Relaxed structures: amorphous Si82Y13Mg5 oxynitride with 45% N

A learned potential made each cell by melting and quenching, and DFT then relaxed it at 0 K.

A cell of the glass, with its volume free (Mg2N27O33Si32Y5), relaxed in r2SCAN+rVV10:
99
Lattice="10.752 0 0 0 10.752 0 0 0 10.752" pbc="T T T"
O 5.92 1.604 0.09
O 8.685 5.539 0.371
N 6.063 6.341 0.357
Si 7.631 6.791 0.673
Si 3.797 9.858 0.653
N 9.113 3.039 0.79
Si 10.742 10.566 0.941
N 1.206 1.063 1.029
N 3.1 8.401 1.146
O 0.415 8.992 1.115
Y 7.395 9.723 1.082
O 3.664 5.563 1.16
O 5.674 3.863 1.533
N 1.483 3.966 1.521
Si 5.245 5.533 1.549
O 1.309 6.488 1.499
O 4.095 0.195 1.881
N 9.364 0.164 1.873
Si 1.607 8.133 1.862
Si 9.1 1.947 1.982
Y 10.213 4.752 1.979
N 7.908 7.704 2.03
Si 1.302 2.397 2.064
Si 2.387 5.22 2.143
N 7.708 1.664 2.893
N 10.538 2.442 2.964
O 5.591 6.047 3.029
O 2.546 2.167 3.1
Si 3.608 0.897 3.254
Mg 6.224 2.866 3.345
O 7.426 9.776 3.434
Si 8.485 0.286 3.49
O 10.028 6.065 3.524
N 1.205 8.171 3.524
Si 7.907 8.154 3.643
N 2.817 5.275 3.744
O 4.714 1.822 4.024
Si 10.597 7.354 4.248
N 2.667 10.567 4.172
O 9.384 8.435 4.263
N 6.964 4.382 4.56
Si 6.176 5.887 4.57
Si 2.157 9.007 4.647
Si 10.43 2.089 4.661
N 9.466 0.647 4.826
N 6.894 7.513 4.888
Si 3.274 6.188 5.083
Y 3.244 3.265 5.275
O 9.548 3.336 5.265
O 4.808 5.737 5.486
N 3.045 7.813 5.505
N 1.114 1.94 5.609
Si 1.984 0.451 5.7
Si 7.955 3.583 5.659
O 0.214 6.929 5.755
O 7.463 2.038 6.025
O 5.35 9.587 6.107
O 2.354 5.337 6.215
Si 6.743 8.719 6.222
N 1.459 9.634 6.159
O 7.771 10.013 6.206
Si 8.5 0.731 6.277
N 3.402 0.84 6.56
Si 1.055 6.109 6.873
O 8.107 4.587 6.954
Si 2.361 8.441 7.043
Si 4.458 10.393 7.181
O 0.076 4.845 7.267
N 3.813 3.377 7.482
N 9.424 1.07 7.646
Mg 0.353 2.38 7.663
N 6.882 7.981 7.742
Si 9.329 5.043 7.868
O 3.641 9.093 7.912
Si 3.507 1.8 8.019
N 1.57 7.287 7.974
N 5.001 0.728 8.409
O 9.174 6.552 8.395
O 9.318 9.166 8.427
Si 8.334 7.926 8.575
N 1.966 1.724 8.786
Si 3.569 4.397 8.81
O 4.119 5.97 8.907
Si 9.294 10.738 8.899
O 9.443 4.012 9.113
O 2.033 4.664 9.275
Y 5.383 7.643 9.357
O 7.666 0.054 9.683
Si 5.956 0.363 9.758
O 6.954 3.822 9.926
N 10.598 0.112 9.999
O 4.322 3.553 10.041
Y 2.183 6.582 10.013
Si 1.538 0.764 10.061
O 7.871 7.942 10.206
O 2.791 10.468 10.262
Si 8.479 3.999 10.405
N 5.383 9.72 10.631
Si 5.697 3.2 10.747

A cell of the glass, with its volume free (Mg2N27O33Si32Y5), relaxed in r2SCAN+rVV10:
99
Lattice="10.7685 0 0 0 10.7685 0 0 0 10.7685" pbc="T T T"
Si 3.109 10.367 0.335
O 0.327 2.248 0.351
Si 7.273 9.468 0.503
Si 5.768 1.281 0.635
O 8.034 5.644 0.617
Y 7.562 3.551 0.66
Si 4.609 7.775 0.736
Y 3.77 4.095 0.784
O 10.604 4.786 0.803
Si 9.621 6.109 0.827
O 4.456 0.371 1.002
O 3.346 8.866 1.004
N 6.043 8.546 1.283
N 1.907 0.051 1.486
N 4.485 6.257 1.487
Si 1.111 1.613 1.687
O 8.297 9.755 1.73
O 6.655 1.779 2.007
O 2.168 2.81 2.08
N 9.447 7.049 2.204
O 8.781 3.588 2.312
Y 7.095 6.723 2.475
Mg 5.309 9.853 2.741
O 0.076 1.281 2.942
N 1.329 8.204 2.877
Si 2.27 9.681 2.853
O 4.75 4.241 3.113
Si 4.189 5.87 3.119
Si 10.416 8.043 3.097
Si 8.116 9.568 3.372
N 2.582 5.724 3.608
Si 6.835 1.456 3.65
Mg 1.837 3.802 3.746
Si 8.976 3.586 3.848
N 3.745 9.309 3.757
N 9.815 9.522 3.759
O 7.498 8.173 3.936
N 6.887 10.597 3.859
O 5.327 6.588 4
Si 1.8 7.085 4.116
Si 0.051 0.123 4.169
O 10.588 4.062 4.236
O 5.431 1.983 4.254
O 0.06 6.769 4.423
N 1.661 10.45 4.378
N 8.152 2.248 4.483
Si 4.782 3.423 4.578
N 8.394 5.028 4.68
Si 10.023 5.455 5.018
N 3.229 3.241 5.111
Si 2.829 9.486 5.21
N 10.228 0.823 5.582
O 5.863 4.157 5.614
N 2.303 7.835 5.564
Y 5.563 8.002 5.676
Si 8.694 1.495 5.922
Si 7.206 5.062 5.964
O 6.979 6.577 6.28
O 7.366 0.808 6.546
Si 2.731 2.749 6.591
O 10.336 5.366 6.573
O 3.76 9.811 6.574
N 1.087 3.026 6.941
O 2.837 1.189 6.985
Si 0.139 1.561 7.013
Si 2.555 7.23 7.195
N 9.358 2.258 7.286
O 7.702 4.281 7.361
N 4.228 7.094 7.355
N 6.688 9.116 7.471
Si 6.461 10.706 7.513
Si 0.573 4.583 7.594
O 3.606 3.451 7.792
N 1.94 5.635 7.754
Si 3.715 0.163 7.87
O 0.62 0.294 7.923
O 1.705 8.435 8.001
O 9.147 7.799 8.077
N 5.238 0.831 8.151
Si 8.87 3.494 8.291
Y 5.72 3.209 8.543
Si 7.538 8.057 8.462
Si 3.003 4.693 8.777
Si 4.99 6.675 8.798
O 6.632 6.748 8.825
Si 1.272 9.811 8.752
N 10.325 4.145 8.949
O 7.862 2.96 9.425
N 4.528 5.133 9.376
N 2.811 10.468 9.374
Si 9.673 8.266 9.587
O 0.075 9.389 9.755
O 4.526 7.789 9.9
N 2.096 4.053 10.047
N 8.081 8.758 9.985
Si 0.482 3.787 10.436
O 10.219 6.966 10.354
O 6.759 0.184 10.717
N 5.433 2.763 10.732

A cell of the glass, with its volume free (Mg2N27O33Si32Y5), relaxed in r2SCAN+rVV10:
99
Lattice="10.5294 0 0 0 10.5294 0 0 0 10.5294" pbc="T T T"
O 9.036 9.729 0.011
O 0.618 0.642 0.162
O 3.455 7.134 0.212
Si 2.605 8.598 0.27
Si 7.944 0.403 0.352
N 0.906 7.989 0.413
O 1.712 3.096 0.487
Si 6.09 3.807 0.519
O 3.547 10.148 0.481
Si 7.706 5.971 0.568
O 9.049 6.851 0.634
N 7.723 4.31 0.721
Y 2.375 5.079 0.665
N 6.508 10.188 0.749
N 5.036 5.233 0.826
O 8.851 1.238 1.501
Si 10.407 0.622 1.599
N 5.909 2.749 1.9
Mg 4.849 0.06 1.964
O 6.915 6.58 1.953
Si 0.763 8.406 2.028
N 2.4 8.758 2.13
O 10.402 9.746 2.377
O 0.741 1.617 2.485
Si 5.232 5.724 2.487
N 1.481 5.423 2.58
Y 8.113 3.253 2.695
O 4.286 6.968 2.75
O 3.623 1.646 2.769
O 3.905 4.361 2.832
Si 4.706 2.9 3.076
O 0.103 7.565 3.278
Si 3.487 8.257 3.282
Si 2.053 1.746 3.402
N 9.053 5.318 3.446
Si 0.144 5.903 3.521
Si 7.663 6.302 3.484
O 4.611 9.378 3.591
Si 2.399 4.703 3.878
N 6.198 5.412 3.912
O 7.83 7.814 3.984
N 1.912 3.15 4.205
O 1.948 0.419 4.398
O 9.199 2.275 4.399
O 2.585 7.848 4.625
N 5.176 3.094 4.734
O 6.865 1.084 5.012
N 0.988 5.541 5.009
Y 0.504 9.129 5.006
N 3.544 5.391 5.143
N 9.019 10.091 5.139
Si 8.486 1.12 5.331
Si 5.21 4.787 5.27
Si 8.258 8.583 5.377
Mg 5.097 9.401 5.507
Si 2.305 6.473 5.612
Y 0.239 3.392 5.707
Si 5.545 1.769 5.77
Si 2.642 0.682 5.925
N 4.302 0.67 5.929
N 9.524 7.666 6.037
O 6.792 8.623 6.108
N 1.74 1.921 6.575
O 2.086 9.763 6.554
O 8.92 1.904 6.792
N 5.923 5.078 6.788
O 4.179 8.173 6.923
N 1.619 7.212 7.042
O 6.271 2.114 7.199
Si 10.363 6.917 7.256
O 4.011 3.352 7.429
O 10.089 5.21 7.466
Si 2.678 8.526 7.519
Y 6.126 7.233 7.623
Si 2.585 2.681 7.775
O 1.775 4.073 8.119
Si 5.117 4.338 8.108
O 9.724 10.466 8.196
Si 9.209 1.505 8.366
Si 0.277 4.361 8.745
N 9.816 7.695 8.721
Si 6.182 1.76 8.782
O 4.496 5.731 8.83
O 7.391 9.078 8.754
N 5.179 0.332 8.983
N 10.375 2.641 8.997
Si 9.05 9.201 8.986
N 2.628 1.573 9.108
N 2.665 9.171 9.073
Si 3.501 0.142 9.414
N 7.781 1.358 9.392
N 5.696 3.307 9.427
O 5.242 8.19 9.629
Si 6.091 9.579 9.749
O 6.743 6.414 9.831
Si 1.204 1.997 10
N 0.475 5.434 9.973
Si 4.969 6.577 10.193
Si 10.355 6.941 10.178

A cell of the glass, with its volume free (Mg2N27O33Si32Y5), relaxed in r2SCAN+rVV10:
99
Lattice="10.7383 0 0 0 10.7383 0 0 0 10.7383" pbc="T T T"
O 7.121 4.392 0.2
Si 8.123 3.042 0.442
O 4.004 8.451 0.389
O 1.377 4.092 0.455
O 10.215 7.031 0.502
Si 7.121 9.223 0.848
O 5.286 6.01 1.038
Si 4.714 4.465 1.143
Si 0.8 10.554 1.108
O 0.033 1.286 1.235
Si 4.719 7.474 1.439
Y 2.069 2.578 1.703
O 1.594 6.96 1.663
O 6.085 8.283 1.833
N 10.632 9.34 1.844
Si 0.142 7.628 1.875
N 8.34 2.644 2.11
N 7.911 9.896 2.124
O 2.117 0.073 2.155
N 3.308 4.606 2.213
N 5.553 3.643 2.455
Si 9.955 2.048 2.573
Si 2.541 6.1 2.681
O 3.879 7.146 2.782
Si 9.374 10.034 2.854
Si 6.871 2.576 3.107
O 9.992 7.07 3.168
N 0.597 2.702 3.353
O 9.589 0.768 3.466
N 6.026 1.174 3.524
Si 4.117 3.889 3.586
Si 2.404 10.094 3.681
O 1.908 8.612 3.825
Y 6.627 5.527 3.869
O 1.738 5.68 3.95
Y 6.324 9.645 3.86
N 3.291 2.37 3.96
O 9.475 9.321 4.317
N 3.96 10.323 4.304
Si 4.57 1.197 4.417
O 7.295 3.534 4.378
Si 9.172 7.759 4.428
N 7.468 7.583 4.543
Si 1.553 2.185 4.675
O 1.433 0.309 4.803
N 4.685 4.913 4.791
Mg 1.485 7.162 5.043
O 5.069 1.642 5.967
N 9.476 7.204 6.049
O 7.253 5.547 6.1
O 5.946 9.942 6.102
N 1.398 2.499 6.242
Si 7.748 7.071 6.215
Si 4.149 5.533 6.293
N 0.96 8.661 6.344
Si 0.959 10.356 6.411
Y 6.548 3.52 6.545
N 2.626 6.261 6.487
N 7.705 1.463 6.557
O 5.077 7.004 6.589
Y 3.652 8.974 6.571
Si 6.22 0.666 6.731
O 10.176 0.062 6.781
Si 10.591 7.782 7.202
Si 9.042 1.032 7.459
N 4.581 4.406 7.474
N 2.237 10.515 7.528
N 7.313 7.975 7.629
Si 1.018 2.625 7.804
Si 1.877 5.754 7.895
O 10.046 2.294 7.972
O 0.47 6.574 8.079
Si 5.724 7.443 8.092
O 5.784 0.886 8.324
O 7.692 3.986 8.388
N 1.254 4.194 8.485
N 4.696 8.674 8.546
O 9.717 8.324 8.634
Si 8.14 9.049 8.708
N 8.276 10.73 8.75
Mg 9.752 4.089 8.885
Si 4.459 5.049 9.017
Si 2.175 0.252 9.121
O 1.702 1.809 9.091
N 5.898 6.072 9.145
N 2.927 5.881 9.264
O 8.743 5.93 9.421
Si 7.271 5.113 9.458
Si 6.825 0.628 9.56
O 3.585 0.054 9.91
Si 2.286 4.421 9.957
Si 9.25 7.327 10.048
Si 4.583 9.512 9.99
N 7.978 8.388 10.33
O 1.167 10.307 10.296
N 4.078 3.951 10.359
O 7.21 1.883 10.464
O 9.529 3.355 10.585
N 6.095 10.161 10.562

A cell of the glass, with its volume free (Mg2N27O33Si32Y5), relaxed in r2SCAN+rVV10:
99
Lattice="10.6277 0 0 0 10.6277 0 0 0 10.6277" pbc="T T T"
O 10.448 4.987 0.129
Si 1.129 5.95 0.145
O 8.604 6.82 0.162
Si 9.313 0.149 0.299
N 7.935 9.765 0.344
N 1.134 1.868 0.411
O 2.358 10.123 0.418
N 7.816 4.187 0.658
Si 6.24 9.828 0.705
Si 8.993 5.367 0.831
N 6.232 8.107 0.883
Si 7.921 8.102 0.856
Si 8.431 2.732 1.214
Si 4.805 7.254 1.204
O 5.303 5.597 1.334
Mg 2.067 8.512 1.419
Y 3.208 1.474 1.451
O 1.487 6.547 1.58
N 10.04 0.321 1.882
O 7.45 1.667 1.94
Si 0.378 1.834 1.933
N 5.12 2.949 2.02
O 9.791 2.945 2.101
N 5.464 10.566 2.078
N 3.857 8.031 2.365
O 8.504 8.136 2.364
O 9.323 5.624 2.458
Si 5.977 1.531 2.567
Si 5.637 4.468 2.639
O 0.422 8.564 2.752
N 1.691 2.109 2.982
Si 4.685 9.291 3.213
Si 10.159 9.867 3.189
O 3.196 10.357 3.263
N 7.184 4.081 3.517
O 2.048 4.588 3.741
Y 1.191 6.736 3.749
Si 8.445 5.226 3.779
N 6.073 8.222 3.764
Si 7.775 8.292 3.812
N 4.944 5.428 3.901
N 0.576 0.008 4.274
N 5.985 1.517 4.255
N 8.737 9.685 4.284
Si 1.914 3.011 4.357
N 7.79 6.631 4.503
Si 2.147 10.058 4.488
Si 3.485 4.927 4.641
Si 6.005 6.685 4.639
Si 6.984 2.836 4.759
O 2.174 8.467 4.759
O 9.564 4.64 4.865
N 8.513 2.049 4.979
O 4.714 9.771 4.996
N 3.497 3.284 5.167
O 2.781 6.147 5.405
Si 8.53 0.347 5.458
Si 5.648 0.381 5.505
N 0.642 2.592 5.54
Si 0.622 0.864 5.712
Si 9.647 3.164 5.685
N 2.208 0.228 6.078
N 6.243 3.403 6.214
N 5.459 6.738 6.214
Y 3.645 7.946 6.245
O 7.097 10.592 6.158
Si 4.594 2.791 6.434
O 9.847 0.483 6.524
O 4.769 1.169 6.598
Mg 9.201 5.696 7.113
N 9.064 3.545 7.241
O 0.038 6.861 7.182
Si 7.342 3.803 7.574
Si 2.422 10.332 7.687
O 3.881 3.179 7.825
Si 6.021 6.44 7.764
O 1.386 9.061 7.834
N 7.37 5.496 7.909
O 2.614 6.852 8.02
O 3.835 9.463 8.022
Si 1.05 7.519 8.194
O 5.903 7.955 8.465
O 1.41 3.472 8.643
N 2.113 0.966 8.734
O 4.832 5.59 8.75
O 6.786 2.91 8.788
Y 10.315 2.274 8.869
Si 2.75 2.625 8.893
Si 3.46 6.299 9.31
Si 4.766 8.815 9.257
N 10.402 10.5 9.695
O 0.804 7.243 9.786
O 5.305 10.14 10.022
Si 1.284 0.379 10.209
O 3.709 2.651 10.225
Y 5.616 3.84 10.232
O 2.538 5.311 10.189
N 3.949 7.62 10.267
O 8.838 1.753 10.559

A cell of the glass, with its volume free (Mg2N27O33Si32Y5), relaxed in r2SCAN+rVV10:
99
Lattice="10.6312 0 0 0 10.6312 0 0 0 10.6312" pbc="T T T"
Si 9.492 8.292 0.249
Si 9.593 2.313 0.383
N 5.974 10.062 0.395
O 4.619 7.331 0.492
Si 7.723 10.478 0.509
O 3.206 9.399 0.634
O 6.743 4.426 0.882
O 2.404 5.534 0.936
Si 3.696 2.021 0.962
Si 8.254 5.135 1.028
Si 4.739 8.909 0.994
O 10.582 9.309 1.034
N 9.478 3.846 1.241
N 8.659 7.145 1.283
N 10.347 1.551 1.755
O 4.116 0.807 1.952
N 3.628 3.371 1.972
N 8.431 10.209 2.007
Si 10.111 10.507 2.107
Si 2.511 4.527 2.251
Si 10.251 3.061 2.584
N 4.886 8.847 2.672
O 0.137 6.537 2.807
N 1.016 3.979 2.949
N 8.144 5.334 2.895
Si 9.132 6.765 2.924
Y 7.178 8.706 3.105
Si 4.542 10.557 3.233
O 6.293 0.067 3.495
Mg 3.257 7.933 3.475
O 0.381 10.36 3.464
Mg 4.844 3.388 3.56
N 2.608 5.767 3.566
O 6.81 2.87 3.658
Si 0.879 5.487 3.756
O 3.034 9.933 3.766
O 9.36 3.103 3.957
Si 8.027 4.063 4.041
N 8.883 7.862 4.166
Si 6.44 1.421 4.39
N 4.708 1.483 4.457
Si 1.61 10.281 4.521
N 4.842 4.912 4.927
Si 3.353 5.648 5.152
O 0.252 5.632 5.265
N 2.118 1.033 5.421
O 6.345 7.245 5.427
O 3.357 7.313 5.393
O 7.542 1.114 5.52
N 1.292 8.95 5.488
N 7.639 4.639 5.571
Si 6.231 5.537 5.581
Si 3.801 1.19 5.875
O 10.211 0.833 6.023
Y 9.836 8.038 6.044
O 0.577 3.192 6.268
O 4.47 10.365 6.321
Si 0.945 1.643 6.478
N 2.52 5.085 6.487
Si 2.329 8.1 6.461
Si 8.716 0.875 6.6
Si 0.884 4.746 6.587
O 4.034 2.259 7.012
Si 6.644 7.383 7.063
O 8.537 9.961 7.209
O 5.995 5.842 7.303
O 8.218 7.175 7.403
O 1.132 7.543 7.52
O 3.443 8.422 7.592
O 8.65 2.04 7.727
Si 4.587 9.564 7.724
O 10.539 5.154 7.816
Y 4.082 4.152 7.878
Y 8.267 4.862 7.91
N 6.126 8.747 7.892
O 1.412 1.323 7.994
Si 7.486 9.667 8.512
N 6.655 0.563 8.66
N 6.754 3.453 8.907
Si 7.557 1.983 8.983
O 2.191 3.712 9.039
Si 1.355 7.882 9.124
N 4.101 10.489 9.054
Si 1.498 2.265 9.347
O 1.552 9.472 9.311
O 2.498 6.81 9.55
N 10.589 2.724 9.761
Si 5.402 0.62 9.853
N 4.602 4.94 9.928
O 10.597 7.449 9.894
N 8.384 9.296 9.939
Y 0.362 4.936 10.035
O 8.73 5.323 10.014
Si 2.709 10.358 10.049
Si 5.812 3.817 10.304
N 8.177 1.465 10.531
N 5.063 2.19 10.528
N 2.39 1.348 10.557
Si 3.654 6.13 10.55
